Relaxed point defects in Cd4SSeTe2 (I-4)

Each is one defect in a periodic cell, named by the atoms that it adds and removes. Nearby atoms may have rearranged, and its site needn't be the most stable one. Unless it was free, the lattice is the bulk crystal's, which may come from another functional.

Cd in place of one S atom (Cd25S5Se6Te12, charge -2), relaxed in r2SCAN+rVV10:
48
Lattice="3.1241 -9.3722 -6.2254 3.1241 9.3722 -6.2254 9.3722 -3.1241 6.2254" pbc="T T T"
Cd 6.209 -0.027 -12.237
Se 6.261 -3.3 -9.113
Te 9.521 -0.078 -9.144
Se 6.276 3.197 -9.137
Cd 7.907 -1.825 -7.68
Cd 4.62 1.76 -7.682
Cd 4.671 -4.712 -7.556
S 9.317 3.063 -6.327
S 3.141 3.263 -6.257
S 3.141 -3.213 -6.16
Te 6.282 -0.019 -6.232
S 9.453 -3.133 -6.14
Te 6.289 -6.39 -6.015
Cd 4.545 4.833 -4.781
Cd 8.053 -4.69 -4.677
Cd 4.572 -1.669 -4.734
Cd 10.912 -1.576 -4.731
Cd 7.977 1.628 -4.691
Cd 4.519 -7.936 -4.355
Cd 14.248 -4.671 -4.329
Se 3.212 0.084 -3.299
Se 9.44 0.034 -3.16
Te 6.242 3.222 -3.17
Te 6.286 -3.145 -3.075
Se 9.375 -6.284 -2.995
Te 12.36 -3.134 -2.883
Cd 1.07 -0.95 -2.121
Cd 7.81 -1.328 -1.566
Cd 4.704 1.467 -1.575
Cd 10.936 1.511 -1.511
Cd 7.81 4.922 -1.522
Cd 4.639 -4.664 -1.354
Cd 7.951 -7.774 -1.328
Cd 10.898 -4.917 -1.318
Te 2.786 -2.782 -0.264
Te 9.702 -9.743 -0.178
S 6.211 0.024 -0.099
Te 9.293 -3.064 0.098
Te 9.385 3.237 0.066
Cd 4.688 -1.46 1.313
Cd 7.509 -4.813 1.445
Cd 7.534 1.627 1.393
Cd 11.157 -8.01 1.455
Cd 11.14 -1.366 1.464
Te 9.345 -6.388 2.87
Se 6.072 -3.131 2.862
Te 9.359 0.152 2.999
Cd 8.206 -2.165 4.124

Cd in place of one S atom (Cd25S5Se6Te12, charge -4), relaxed in r2SCAN+rVV10:
48
Lattice="3.1241 -9.3722 -6.2254 3.1241 9.3722 -6.2254 9.3722 -3.1241 6.2254" pbc="T T T"
Se 6.254 -3.222 -9.084
Cd 7.964 -1.712 -7.774
Cd 4.614 1.892 -7.756
Cd 4.698 -4.687 -7.569
Te 6.253 0.045 -6.273
S 3.137 -3.186 -6.152
S 9.471 -3.015 -6.172
S 9.276 3.146 -6.189
S 3.115 3.251 -6.169
Te 6.159 -6.457 -5.968
Cd 4.234 -8.671 -5.396
Cd 2.901 7.503 -5.3
Cd 13.939 -2.552 -5.192
Cd 8.032 -4.653 -4.838
Cd 4.565 -1.604 -4.737
Cd 7.883 1.665 -4.65
Cd 4.56 4.805 -4.687
Cd 10.748 -1.373 -4.646
Te 6.18 -9.276 -3.175
Se 3.216 -6.428 -3.214
Se 3.196 0.024 -3.192
Se 9.321 -6.218 -3.073
Te 6.293 -3.159 -3.138
Se 9.316 0.157 -3.003
Te 6.266 3.266 -3.019
Te 12.267 -3.02 -2.893
Cd 4.642 -4.931 -1.604
Cd 7.667 -7.603 -1.496
Cd 7.727 -1.371 -1.504
Cd 1.252 -1.053 -1.482
Cd 4.66 1.483 -1.518
Cd 7.939 5.008 -1.465
Cd 10.893 -4.964 -1.365
Cd 10.937 1.61 -1.404
Te 9.367 -9.354 -0.157
Te 3.134 -3.089 -0.19
S 6.185 0.031 -0.031
Te 9.324 -3.086 0.087
Te 9.429 3.341 0.232
Cd 7.575 1.612 1.434
Cd 4.759 -1.513 1.498
Cd 11.089 -7.924 1.553
Cd 7.543 -4.752 1.561
Cd 11.114 -1.413 1.592
Te 9.409 -6.254 3.057
Se 6.287 -2.995 3.06
Te 9.301 0.1 3.115
Cd 8.533 -2.305 4.589

Cd in place of one S atom (Cd25S5Se6Te12, charge -1, atomic moments summing to 0.5 μB), relaxed in r2SCAN+rVV10:
48
Lattice="3.1241 -9.3722 -6.2254 3.1241 9.3722 -6.2254 9.3722 -3.1241 6.2254" pbc="T T T"
Cd 6.214 -0.009 -12.229
Se 6.282 -3.3 -9.119
Te 9.535 -0.104 -9.145
Se 6.26 3.22 -9.146
Cd 7.906 -1.824 -7.665
Cd 4.631 1.762 -7.681
Cd 4.651 -4.692 -7.572
S 9.32 3.059 -6.331
S 3.152 3.261 -6.256
S 3.129 -3.195 -6.173
Te 6.283 -0.016 -6.231
S 9.433 -3.16 -6.127
Te 6.245 -6.392 -6.028
Cd 4.564 4.818 -4.782
Cd 8.012 -4.69 -4.658
Cd 4.561 -1.658 -4.735
Cd 10.891 -1.575 -4.74
Cd 7.983 1.622 -4.69
Cd 4.526 -7.933 -4.277
Cd 14.244 -4.675 -4.269
Se 3.195 0.079 -3.282
Se 9.439 0.031 -3.152
Te 6.247 3.212 -3.158
Te 6.27 -3.131 -3.071
Se 9.376 -6.283 -3.02
Te 12.366 -3.11 -2.895
Cd 7.813 -1.336 -1.564
Cd 4.694 1.464 -1.572
Cd 10.949 1.5 -1.513
Cd 7.805 4.916 -1.52
Cd 4.642 -4.665 -1.353
Cd 7.948 -7.769 -1.345
Cd 10.9 -4.907 -1.345
Te 2.793 -2.779 -0.259
Te 9.684 -9.743 -0.187
S 6.24 0.055 -0.094
Te 9.303 -3.074 0.09
Te 9.426 3.258 0.064
Cd 4.711 -1.454 1.295
Cd 11.147 -8 1.434
Cd 7.51 -4.813 1.439
Cd 11.152 -1.379 1.449
Cd 7.58 1.624 1.414
Te 9.335 -6.399 2.859
Se 6.067 -3.136 2.861
Te 9.374 0.133 2.995
Cd 10.425 -4.103 4.092
Cd 8.195 -2.167 4.111

Cd in place of one S atom (Cd25S5Se6Te12, charge -3, atomic moments summing to 0.5 μB), relaxed in r2SCAN+rVV10:
48
Lattice="3.1241 -9.3722 -6.2254 3.1241 9.3722 -6.2254 9.3722 -3.1241 6.2254" pbc="T T T"
Se 6.277 -3.277 -9.074
Cd 7.952 -1.732 -7.764
Cd 4.616 1.898 -7.757
Cd 4.656 -4.701 -7.573
Te 6.251 0.045 -6.288
S 3.115 -3.184 -6.166
S 9.446 -3.056 -6.168
S 9.285 3.159 -6.216
S 3.13 3.264 -6.174
Te 6.142 -6.461 -5.988
Cd 4.24 -8.69 -5.388
Cd 2.903 7.552 -5.157
Cd 13.93 -2.503 -5.122
Cd 7.996 -4.65 -4.796
Cd 4.55 -1.597 -4.756
Cd 10.711 -1.376 -4.67
Cd 7.894 1.667 -4.681
Cd 4.597 4.769 -4.672
Te 6.171 -9.321 -3.2
Se 3.187 -6.411 -3.24
Se 3.186 0.015 -3.191
Se 9.329 -6.232 -3.106
Te 6.269 -3.144 -3.137
Se 9.304 0.158 -3.016
Te 6.291 3.237 -3.01
Te 12.23 -2.985 -2.886
Cd 4.629 -4.929 -1.617
Cd 7.642 -7.602 -1.545
Cd 7.737 -1.375 -1.507
Cd 1.259 -1.056 -1.468
Cd 4.663 1.464 -1.522
Cd 7.938 4.989 -1.467
Cd 10.883 -4.969 -1.386
Cd 10.933 1.584 -1.423
Te 9.332 -9.343 -0.176
Te 3.139 -3.086 -0.168
S 6.217 0.045 -0.024
Te 9.331 -3.093 0.077
Te 9.5 3.371 0.228
Cd 7.631 1.62 1.429
Cd 11.051 -7.903 1.541
Cd 4.81 -1.525 1.499
Cd 7.545 -4.743 1.558
Cd 11.141 -1.425 1.56
Te 9.402 -6.23 3.082
Se 6.324 -2.993 3.103
Te 9.32 0.082 3.079
Cd 8.539 -2.227 4.642

Cd in place of one Se atom (Cd25S6Se5Te12, charge +4), relaxed in r2SCAN+rVV10:
48
Lattice="3.1241 -9.3722 -6.2254 3.1241 9.3722 -6.2254 9.3722 -3.1241 6.2254" pbc="T T T"
Se 6.302 -3.183 -9.242
Te 9.444 -0.018 -9.168
Cd 4.609 -4.47 -7.703
Cd 7.836 -1.782 -7.684
Cd 4.328 1.396 -7.248
Te 6.27 -6.159 -6.213
S 9.386 -3.103 -6.191
S 3.178 -2.983 -6.24
Te 6.347 -0.008 -6.135
Te 6.167 6.355 -6.015
Cd 5.043 -8.284 -5.072
Cd 14.03 -1.689 -4.945
Cd 14.281 -4.926 -4.663
Cd 8.037 -4.608 -4.673
Cd 10.62 -1.518 -4.702
Cd 4.513 -1.53 -4.603
Cd 8.022 1.673 -4.629
Cd 4.523 4.56 -4.594
Se 9.477 -6.204 -3.164
Te 6.21 -3.167 -3.118
Te 12.505 -3.108 -3.128
Se 9.338 0.012 -3.076
Se 3.152 0.12 -3.092
Te 6.303 3.138 -3.057
Se 9.36 6.186 -3.137
Te 12.525 3.027 -2.998
Cd 7.586 -7.245 -1.764
Cd 1.728 -1.492 -1.681
Cd 7.693 -1.375 -1.551
Cd 10.897 1.322 -1.462
Cd 4.779 1.446 -1.483
Cd 7.744 4.914 -1.49
Cd 10.858 -4.859 -1.416
Cd 5.049 -4.421 -0.985
Te 9.316 -9.378 -0.208
Te 9.365 -3.036 0.014
S 6.233 0.004 -0.001
Te 9.354 3.155 -0.033
S 12.492 6.172 -0.001
S 6.349 -6.221 0.126
S 12.457 0.066 0.075
Cd 10.747 -7.363 1.099
Cd 7.645 1.504 1.435
Cd 7.791 -4.716 1.618
Cd 11.074 -1.459 1.577
Cd 4.954 -1.442 1.603
Te 9.392 0.114 3.105
Cd 7.98 -1.814 4.38

Cd in place of one Se atom (Cd25S6Se5Te12, charge -2), loosely relaxed in r2SCAN+rVV10:
48
Lattice="3.1241 -9.3722 -6.2254 3.1241 9.3722 -6.2254 9.3722 -3.1241 6.2254" pbc="T T T"
Se 6.302 -3.007 -9.403
Cd 6.22 3.108 -9.023
Cd 4.733 -4.388 -7.814
Cd 7.857 -1.531 -7.801
Cd 4.424 1.915 -7.557
Te 6.394 -6.152 -6.364
Te 12.24 -0.016 -6.45
S 9.368 -3.021 -6.327
Te 6.142 -0.047 -6.142
S 9.602 3.044 -5.94
Cd 4.099 -7.317 -5.16
Cd 7.993 -4.487 -4.741
Cd 14.236 -4.532 -4.737
Cd 10.763 -1.621 -4.675
Cd 8.02 1.483 -4.708
Cd 4.568 4.674 -4.696
Cd 4.497 -1.749 -4.61
Te 5.884 -9.071 -3.368
Se 9.295 -6.215 -3.178
Te 12.459 -3.152 -3.077
Te 6.309 3.084 -3.137
Te 6.327 -3.109 -2.98
Se 3.122 -0.072 -3.04
Se 9.445 -0.007 -3.021
Cd 7.518 -7.543 -1.703
Cd 10.821 -11.183 -1.552
Cd 10.943 -4.91 -1.556
Cd 4.805 1.33 -1.552
Cd 1.549 -1.586 -1.499
Cd 11.149 1.4 -1.547
Cd 7.761 4.895 -1.547
Cd 4.976 -5.108 -1.392
Cd 7.809 -1.351 -1.43
Te 9.438 3.161 -0.076
S 12.495 -6.267 -0.042
Te 3.27 -3.164 0.055
Te 9.397 -3.162 0.079
S 6.255 0.01 0.088
S 12.278 0.056 0.316
Cd 11.437 -8.379 1.058
Cd 7.669 1.603 1.495
Cd 4.701 -1.359 1.642
Cd 7.919 -4.872 1.772
Cd 10.985 -1.563 1.75
Te 9.783 -6.597 2.993
Se 6.213 -3.167 2.988
Te 9.267 0.071 3.237
S 9.364 -3.166 6.048

Cd in place of one Se atom (Cd25S6Se5Te12, charge -4), relaxed in r2SCAN+rVV10:
48
Lattice="3.1241 -9.3722 -6.2254 3.1241 9.3722 -6.2254 9.3722 -3.1241 6.2254" pbc="T T T"
Cd 5.648 2.536 -9.967
Se 6.235 -3.053 -9.327
Cd 7.934 -1.694 -7.773
Cd 4.671 -4.513 -7.733
Cd 5.015 2.121 -7.318
Te 6.281 -6.285 -6.244
S 9.375 -3.108 -6.183
Te 6.331 -0.118 -6.081
Cd 4.453 -8.131 -4.931
Cd 14.201 -4.503 -4.661
Cd 10.838 -1.555 -4.744
Cd 8.131 1.593 -4.725
Cd 4.507 4.733 -4.686
Cd 7.922 -4.568 -4.646
Cd 4.625 -1.737 -4.607
Cd 2.484 -4.229 -4.371
Te 12.352 2.984 -3.374
Te 6.346 -9.375 -3.164
Te 6.289 3.112 -3.16
Se 9.334 -6.235 -3.116
Se 3.121 -0.073 -3.133
Se 9.38 -0.045 -3.061
Se 9.312 6.239 -3.117
Te 12.67 -2.831 -2.995
Te 6.054 -3.434 -2.893
Cd 3.903 -5.347 -1.789
Cd 1.426 -1.637 -1.766
Cd 10.996 -4.692 -1.722
Cd 7.684 -1.519 -1.636
Cd 4.735 1.377 -1.578
Cd 11.008 1.396 -1.493
Cd 7.74 4.857 -1.477
Cd 10.829 -11.102 -1.425
Cd 7.756 -7.62 -1.419
S 12.405 5.978 -0.312
S 12.605 -5.997 -0.228
S 6.073 -6.197 -0.136
Te 3.111 -3.126 -0.07
S 6.262 -0.027 -0.065
Te 9.331 -3.149 0.008
Te 9.486 -9.225 0.131
Te 9.361 3.134 0.063
S 12.376 0.041 0.191
Cd 7.459 -4.766 1.431
Cd 4.873 -1.544 1.452
Cd 7.565 1.507 1.522
Cd 11.016 -1.559 1.609
Te 9.287 -0.003 3.184

Cd in place of one Se atom (Cd25S6Se5Te12, charge +3, atomic moments summing to 0.5 μB), relaxed in r2SCAN+rVV10:
48
Lattice="3.1241 -9.3722 -6.2254 3.1241 9.3722 -6.2254 9.3722 -3.1241 6.2254" pbc="T T T"
Se 6.264 -3.141 -9.305
Te 9.387 0.008 -9.236
Cd 4.62 -4.489 -7.767
Cd 7.837 -1.786 -7.722
Cd 4.35 1.44 -7.324
S 3.181 -3.03 -6.266
Te 6.276 -6.168 -6.247
S 9.372 -3.122 -6.219
Te 6.325 -0.01 -6.161
S 9.461 3.113 -6.132
Te 6.161 6.306 -6.111
Cd 4.806 -8.045 -4.928
Cd 14.28 -4.809 -4.738
Cd 8.03 -4.631 -4.683
Cd 10.625 -1.552 -4.71
Cd 4.491 -1.549 -4.64
Cd 7.995 1.668 -4.63
Cd 4.514 4.584 -4.614
Cd 14.421 -1.187 -4.491
Te 12.546 -3.071 -3.213
Se 9.355 6.173 -3.178
Se 9.462 -6.206 -3.144
Te 6.231 -3.14 -3.138
Se 9.336 0.006 -3.087
Se 3.124 0.068 -3.097
Te 12.569 3.002 -3.05
Te 6.256 3.122 -3.054
Cd 7.713 -7.418 -1.655
Cd 1.584 -1.4 -1.601
Cd 10.95 -4.823 -1.487
Cd 7.72 -1.379 -1.522
Cd 10.913 1.35 -1.492
Cd 4.752 1.379 -1.483
Cd 7.76 4.891 -1.513
Cd 5.061 -4.473 -1.06
Te 9.297 -9.44 -0.161
Te 9.388 -3.079 -0.001
S 6.233 -0.014 0.019
Te 9.348 3.132 -0.023
S 12.46 6.209 -0.026
S 12.443 0.053 0.068
Cd 10.915 -7.546 1.186
Cd 7.641 1.494 1.479
Cd 7.789 -4.759 1.587
Cd 4.883 -1.479 1.569
Cd 11.065 -1.475 1.579
Te 9.346 0.035 3.138
Cd 7.875 -1.837 4.522

Cd in place of one Se atom (Cd25S6Se5Te12, charge -1, atomic moments summing to 0.5 μB), relaxed in r2SCAN+rVV10:
48
Lattice="3.1241 -9.3722 -6.2254 3.1241 9.3722 -6.2254 9.3722 -3.1241 6.2254" pbc="T T T"
Se 6.292 -3.001 -9.377
Cd 6.265 3.1 -9.055
Cd 4.723 -4.407 -7.817
Cd 7.909 -1.565 -7.814
Cd 4.627 1.777 -7.391
Te 6.362 -6.181 -6.359
Te 12.287 -0.022 -6.443
S 9.371 -3.037 -6.283
Te 6.267 6.326 -6.09
Te 6.246 -0.129 -6.049
S 9.539 3.042 -6.021
Cd 4.072 -7.392 -5.209
Cd 7.971 -4.523 -4.734
Cd 14.246 -4.538 -4.731
Cd 10.767 -1.6 -4.675
Cd 4.519 4.66 -4.652
Cd 4.463 -1.759 -4.601
Cd 8.054 1.517 -4.642
Te 5.9 -9.032 -3.338
Se 9.365 -6.173 -3.174
Te 12.576 -3.023 -3.065
Se 3.118 -0.045 -3.079
Te 6.3 3.103 -3.123
Te 6.206 -3.237 -2.971
Se 9.399 -0.06 -2.997
Cd 7.621 -7.546 -1.7
Cd 10.831 -11.186 -1.61
Cd 11.007 -4.812 -1.585
Cd 1.507 -1.555 -1.596
Cd 4.793 1.332 -1.556
Cd 11.087 1.398 -1.551
Cd 7.731 -1.449 -1.455
Cd 7.764 4.904 -1.53
Cd 4.772 -4.97 -1.157
S 12.502 -6.239 -0.079
Te 9.434 3.168 -0.053
Te 9.391 -3.165 0.064
S 6.256 0.007 0.056
S 12.369 0.034 0.208
Cd 11.471 -8.328 1.033
Cd 7.666 1.589 1.486
Cd 7.87 -4.883 1.702
Cd 11.018 -1.53 1.673
Cd 4.737 -1.314 1.651
Te 9.729 -6.62 2.959
Se 6.195 -3.177 2.967
Te 9.297 0.058 3.195
S 9.332 -3.186 6.014

Cd in place of one Se atom (Cd25S6Se5Te12, charge -3, atomic moments summing to 0.5 μB), relaxed in r2SCAN+rVV10:
48
Lattice="3.1241 -9.3722 -6.2254 3.1241 9.3722 -6.2254 9.3722 -3.1241 6.2254" pbc="T T T"
Cd 5.435 2.505 -10.069
Se 6.232 -3.068 -9.335
Cd 7.921 -1.713 -7.783
Cd 4.661 -4.523 -7.748
Cd 5.018 2.123 -7.345
S 3.256 -2.893 -6.427
Te 6.301 -6.265 -6.253
S 9.378 -3.128 -6.208
Te 6.337 -0.101 -6.116
Cd 4.445 -8.005 -4.907
Cd 14.189 -4.532 -4.669
Cd 10.824 -1.597 -4.736
Cd 8.128 1.599 -4.747
Cd 4.503 4.717 -4.693
Cd 7.939 -4.569 -4.638
Cd 4.664 -1.702 -4.603
Cd 2.64 -4.174 -4.278
Te 6.279 3.093 -3.172
Te 6.295 -9.332 -3.148
Se 9.336 -6.266 -3.12
Se 3.124 -0.082 -3.116
Se 9.393 -0.033 -3.08
Se 9.31 6.242 -3.133
Te 12.615 -2.917 -2.985
Te 6.121 -3.379 -2.887
Cd 3.797 -5.294 -1.867
Cd 10.962 -4.755 -1.666
Cd 1.41 -1.615 -1.718
Cd 7.728 -1.482 -1.605
Cd 4.743 1.361 -1.571
Cd 11.04 1.393 -1.524
Cd 7.739 4.838 -1.514
Cd 10.831 -11.118 -1.434
Cd 7.753 -7.621 -1.399
S 12.427 6.026 -0.251
S 6.071 -6.185 -0.146
Te 9.333 -3.156 0.026
Te 3.107 -3.115 -0.044
S 6.265 -0.023 -0.043
Te 9.374 3.122 0.025
Te 9.473 -9.258 0.144
S 12.375 0.028 0.179
Cd 7.466 -4.791 1.437
Cd 4.839 -1.512 1.476
Cd 7.604 1.506 1.517
Cd 11.034 -1.574 1.61
Te 9.285 -6.391 2.848
Te 9.294 -0.023 3.181

Cd in place of one Te atom (Cd25S6Se6Te11, charge +2), relaxed in r2SCAN+rVV10:
48
Lattice="3.1241 -9.3722 -6.2254 3.1241 9.3722 -6.2254 9.3722 -3.1241 6.2254" pbc="T T T"
Se 6.208 -3.134 -9.327
Te 9.321 0.042 -9.277
Cd 4.4 2.017 -7.982
Cd 8.071 -1.967 -7.888
Cd 4.623 -4.59 -7.736
Cd 5.438 -0.765 -7.13
Te 6.238 -6.287 -6.219
S 9.377 -3.196 -6.182
Te 12.512 -0.041 -6.239
Cd 14.269 -4.651 -4.793
Cd 10.736 -1.585 -4.762
Cd 4.524 4.679 -4.762
Cd 4.476 -7.885 -4.739
Cd 7.963 -4.714 -4.69
Cd 4.367 -1.764 -4.595
Cd 8.333 1.95 -4.4
Se 3.153 0.027 -3.159
Se 9.36 -6.273 -3.103
Se 3.179 -6.245 -3.095
Te 12.501 -3.17 -3.137
Te 6.285 -3.094 -3.144
Se 9.375 -0.033 -3.106
Te 6.181 3.093 -3.136
Se 9.34 6.228 -3.115
Cd 10.977 -11.155 -1.557
Cd 1.533 -1.368 -1.578
Cd 7.798 -7.638 -1.481
Cd 10.926 -4.894 -1.509
Cd 4.731 -4.784 -1.5
Cd 7.715 -1.344 -1.487
Cd 4.728 1.337 -1.481
Cd 10.967 1.41 -1.508
Cd 7.764 4.819 -1.534
S 12.46 -6.304 -0.027
S 6.283 -6.187 -0.033
Te 3.121 -3.064 0.004
Te 9.38 -3.089 -0.047
S 6.223 -0.005 0.045
S 12.475 0.014 0.023
Te 9.347 3.107 0.017
Cd 11.08 -7.811 1.537
Cd 7.676 -4.658 1.503
Cd 11.079 -1.524 1.517
Cd 7.62 1.5 1.543
Cd 4.842 -1.492 1.583
Te 9.364 -6.248 3.098
Te 9.359 -0.026 3.104
S 9.388 -3.136 6.181

Cd in place of one Te atom (Cd25S6Se6Te11, charge +4), relaxed in r2SCAN+rVV10:
48
Lattice="3.1241 -9.3722 -6.2254 3.1241 9.3722 -6.2254 9.3722 -3.1241 6.2254" pbc="T T T"
Se 6.225 -3.093 -9.319
Cd 7.838 -1.336 -7.825
Cd 4.662 1.806 -7.829
Cd 4.459 -4.578 -7.723
Cd 7.688 -4.486 -7.663
S 9.324 -3.095 -6.319
Te 12.475 -0.08 -6.321
S 3.152 -3.142 -6.185
Te 6.143 0.086 -6.156
Te 6.321 -6.28 -6.114
Cd 4.159 4.989 -5.143
Cd 8.316 1.313 -5.014
Cd 14.098 -4.568 -4.912
Cd 4.536 -1.691 -4.661
Cd 4.258 -8.066 -4.615
Cd 10.901 -1.527 -4.556
Cd 8.142 -4.594 -4.447
Te 6.35 -9.256 -3.238
Se 3.122 -6.233 -3.201
Se 3.146 -0.012 -3.171
Te 6.253 -3.16 -3.082
Te 12.555 -3.193 -3.092
Se 9.3 -0.067 -3.088
Se 9.493 -6.271 -3.046
Cd 10.998 1.327 -1.652
Cd 11.029 -11.142 -1.593
Cd 4.744 -4.967 -1.581
Cd 1.584 -1.484 -1.616
Cd 7.815 -7.576 -1.515
Cd 7.752 -1.487 -1.464
Cd 11.033 -4.868 -1.444
Cd 4.444 0.96 -1.203
Cd 8.174 5.17 -1.212
S 12.468 -0.033 -0.064
Te 9.346 2.985 -0.053
S 6.282 -6.229 -0.013
Te 3.205 -3.181 -0.021
Te 9.413 -3.146 0.009
S 6.303 -0.056 0.041
Cd 11.066 -7.82 1.413
Cd 7.728 -4.786 1.506
Cd 4.895 -1.58 1.536
Cd 11.13 -1.534 1.483
Cd 7.615 1.477 1.574
Se 6.304 -3.173 3.046
Te 9.417 -6.322 3.07
Te 9.411 -0.052 3.063
S 9.407 -3.218 6.103

Cd in place of one Te atom (Cd25S6Se6Te11, charge -2), relaxed in r2SCAN+rVV10:
48
Lattice="3.1241 -9.3722 -6.2254 3.1241 9.3722 -6.2254 9.3722 -3.1241 6.2254" pbc="T T T"
Se 6.216 3.069 -9.318
Se 6.4 -2.957 -9.136
Cd 4.671 -4.424 -7.792
Cd 8.208 -1.498 -7.178
Cd 5.072 2.084 -6.975
Cd 5.878 -0.46 -6.436
Te 6.212 -6.279 -6.268
Te 12.353 -0.117 -6.251
S 15.546 -3.164 -6.186
Te 6.219 6.154 -6.239
S 9.608 -3.326 -6.111
Cd 7.712 1.443 -5.626
Cd 4.085 -1.614 -4.905
Cd 4.48 -7.886 -4.697
Cd 7.906 -4.615 -4.73
Cd 14.212 -4.65 -4.531
Cd 10.824 -1.74 -4.478
Cd 4.424 4.692 -4.525
Se 9.231 0.086 -3.369
Te 6.132 -2.99 -3.283
Te 6.331 2.96 -3.303
Te 6.28 -9.438 -3.178
Se 9.382 -6.218 -3.192
Se 9.355 6.205 -3.162
Se 2.99 -0.023 -3.057
Te 12.468 3.083 -3.136
Te 12.743 -2.964 -2.833
Cd 4.782 -4.817 -1.675
Cd 7.784 -1.338 -1.688
Cd 10.828 1.311 -1.653
Cd 7.802 -7.644 -1.635
Cd 11.033 -4.821 -1.632
Cd 4.741 1.4 -1.61
Cd 7.761 4.684 -1.628
Cd 10.936 -11.154 -1.521
Cd 1.443 -1.44 -1.449
S 6.334 -6.179 -0.162
S 12.237 -6.475 -0.095
Te 9.353 -3.097 -0.095
S 6.26 -0.018 -0.078
Te 9.432 3.122 0.031
S 12.349 0.169 0.086
Cd 4.869 -1.555 1.421
Cd 10.991 -7.967 1.523
Cd 7.654 -4.738 1.461
Cd 11.075 -1.513 1.505
Cd 7.626 1.503 1.457
Te 9.334 0.002 3.13

Cd in place of one Te atom (Cd25S6Se6Te11, charge -4), relaxed in r2SCAN+rVV10:
48
Lattice="3.1241 -9.3722 -6.2254 3.1241 9.3722 -6.2254 9.3722 -3.1241 6.2254" pbc="T T T"
Se 6.409 -2.964 -9.132
Cd 4.654 -4.394 -7.768
Cd 8.078 -1.371 -7.235
Cd 5.265 2.281 -7.049
Cd 5.572 -0.41 -6.847
Te 6.254 -6.243 -6.284
Te 12.336 -0.121 -6.26
S 9.513 -3.228 -6.162
S 15.518 -3.175 -6.19
Te 6.227 6.123 -6.19
Cd 7.614 1.106 -5.66
Cd 4.508 -7.887 -4.759
Cd 4.364 -1.444 -4.761
Cd 7.921 -4.561 -4.715
Cd 14.202 -4.681 -4.528
Cd 10.73 -1.724 -4.452
Cd 4.451 4.592 -4.419
Te 6.326 -9.421 -3.251
Se 3.113 -6.198 -3.289
Se 9.176 0.133 -3.334
Te 6.424 2.835 -3.344
Se 9.398 -6.189 -3.17
Se 9.344 6.158 -3.167
Te 6.159 -3.064 -3.122
Te 12.415 3.035 -3.12
Te 12.754 -2.928 -2.878
Se 2.967 -0.033 -2.919
Cd 7.791 -7.633 -1.639
Cd 4.751 -4.933 -1.602
Cd 11.064 -4.767 -1.625
Cd 7.839 -1.335 -1.642
Cd 10.813 1.211 -1.57
Cd 4.784 1.418 -1.604
Cd 7.64 4.692 -1.63
Cd 10.912 -11.167 -1.538
Cd 1.4 -1.521 -1.415
S 6.257 -6.328 -0.097
S 12.327 -6.325 -0.057
S 6.308 0.008 -0.054
Te 9.368 -3.111 -0.034
Te 9.409 3.155 0.009
S 12.393 0.133 0.12
Cd 10.971 -7.842 1.396
Cd 7.613 -4.806 1.43
Cd 4.93 -1.573 1.398
Cd 11.157 -1.551 1.541
Cd 7.663 1.531 1.495
Te 9.36 -0.009 3.147

Cd in place of one Te atom (Cd25S6Se6Te11, charge +3, atomic moments summing to 0.5 μB), relaxed in r2SCAN+rVV10:
48
Lattice="3.1241 -9.3722 -6.2254 3.1241 9.3722 -6.2254 9.3722 -3.1241 6.2254" pbc="T T T"
Se 6.23 -3.099 -9.268
Cd 4.653 1.818 -7.831
Cd 4.505 -4.526 -7.734
Cd 7.807 -1.481 -7.736
S 9.285 -3.087 -6.277
Te 12.464 -0.055 -6.269
Te 6.331 -6.186 -6.212
S 3.128 -3.12 -6.195
Te 6.144 0.112 -6.144
Cd 8.318 1.323 -4.981
Cd 4.282 4.895 -4.981
Cd 14.168 -4.605 -4.808
Cd 4.404 -7.97 -4.7
Cd 4.52 -1.666 -4.665
Cd 10.802 -1.614 -4.65
Cd 8.067 -4.58 -4.544
Te 6.292 -9.315 -3.169
Se 3.147 -6.241 -3.204
Se 9.437 -6.23 -3.08
Te 12.533 -3.156 -3.1
Te 6.238 -3.138 -3.071
Se 3.119 -0.007 -3.145
Se 9.346 -0.05 -3.069
Cd 5.006 4.469 -1.922
Cd 4.739 -4.954 -1.565
Cd 1.545 -1.461 -1.566
Cd 11.002 1.368 -1.579
Cd 10.98 -11.145 -1.542
Cd 7.817 -7.601 -1.542
Cd 11.008 -4.851 -1.471
Cd 7.753 -1.448 -1.474
Cd 7.961 5.026 -1.373
Cd 4.477 1.026 -1.24
S 6.289 -6.234 -0.014
Te 3.196 -3.17 -0.007
Te 9.398 -3.126 0.019
S 6.288 -0.03 0.049
S 12.492 -0.014 -0.016
Te 9.337 3.047 -0.031
Cd 11.081 -7.803 1.443
Cd 7.707 -4.768 1.517
Cd 11.105 -1.506 1.51
Cd 4.881 -1.551 1.554
Cd 7.623 1.506 1.581
Te 9.406 -6.304 3.089
Se 6.273 -3.172 3.07
Te 9.376 -0.037 3.108
S 9.394 -3.188 6.152
